Relaxed structures: Im-3m Na(111) on Pmmn Ag3Sn(100)

2 cells of Na(111) on 2 of Ag3Sn(100), with [10-1] along [010]; the film is strained by +1.8% and +0.8% in the plane and −0.5% along its normal. The learned potential PET-MAD placed the film on the substrate, for up to three pairs of terminations. DFT then relaxed up to 6 Å on each side of the interface, with the rest of the substrate held and the rest of the film rigid, and the same atoms of each slab alone.

The interface (Ag30Na20Sn10), relaxed in r2SCAN+rVV10:
60
Lattice="0 6.0215 0 -10.3303 0 0 0 0 35.84" pbc="T T F"
Sn -9.432 0.003 6.873
Sn -4.267 0.003 6.873
Ag -6.883 1.488 7.129
Ag -1.718 1.488 7.129
Ag -9.427 3.01 7.114
Ag -4.262 3.01 7.114
Ag -6.883 4.535 7.13
Ag -1.718 4.535 7.13
Ag -6.019 0.001 9.478
Ag -0.854 0.001 9.478
Ag -8.62 1.463 9.47
Ag -3.455 1.463 9.47
Sn -6.057 3.013 9.489
Sn -0.892 3.013 9.489
Ag -8.623 4.561 9.47
Ag -3.458 4.561 9.47
Sn -9.462 0 11.879
Sn -4.296 0 11.879
Ag -6.906 1.506 11.879
Ag -1.74 1.506 11.879
Ag -9.436 3.011 11.879
Ag -4.271 3.011 11.879
Ag -6.906 4.516 11.879
Ag -1.74 4.516 11.879
Ag -6.059 0.002 14.284
Ag -0.883 0 14.301
Ag -8.635 1.461 14.289
Ag -3.467 1.495 14.299
Sn -6.04 3.012 14.281
Sn -0.897 3.011 14.266
Ag -3.469 4.521 14.297
Ag -8.632 4.567 14.292
Ag -6.911 1.538 16.625
Ag -1.716 1.488 16.643
Ag -9.432 3.017 16.582
Ag -6.898 4.497 16.632
Ag -1.727 4.539 16.642
Sn -4.284 6.015 16.731
Ag -4.244 2.999 16.849
Sn -9.454 0.002 17.145
Na -0.829 3.038 18.992
Na -6.32 0.044 19.091
Na -7.859 3.053 19.201
Na -2.478 0.043 19.358
Na -4.354 3.075 20.098
Na -9.478 0.048 20.695
Na -0.943 3.083 22.225
Na -5.838 0.087 22.252
Na -7.706 3.095 22.96
Na -2.493 0.077 23.125
Na -9.396 0.084 24.354
Na -4.231 3.095 24.354
Na -5.948 0.085 25.582
Na -0.783 3.096 25.582
Na -2.499 0.087 26.902
Na -7.664 3.098 26.902
Na -9.375 0.092 27.871
Na -4.21 3.103 27.871
Na -5.913 0.092 29.009
Na -0.748 3.103 29.009

The strained slab of Im-3m Na(111) alone (Na20), relaxed in r2SCAN+rVV10:
20
Lattice="0 6.0215 0 -10.3303 0 0 0 0 24" pbc="T T F"
Na -6.161 0.152 6.79
Na -0.561 3.142 6.777
Na -2.531 0.13 7.898
Na -7.631 3.176 8.237
Na -9.422 0.144 8.927
Na -4.176 3.131 8.867
Na -5.934 0.106 10.267
Na -0.795 3.13 10.263
Na -2.509 0.095 11.5
Na -7.69 3.103 11.628
Na -9.405 0.088 12.568
Na -4.239 3.099 12.568
Na -5.957 0.088 13.796
Na -0.791 3.099 13.796
Na -2.507 0.091 15.116
Na -7.672 3.102 15.116
Na -9.383 0.096 16.085
Na -4.218 3.107 16.085
Na -5.921 0.096 17.224
Na -0.756 3.107 17.224
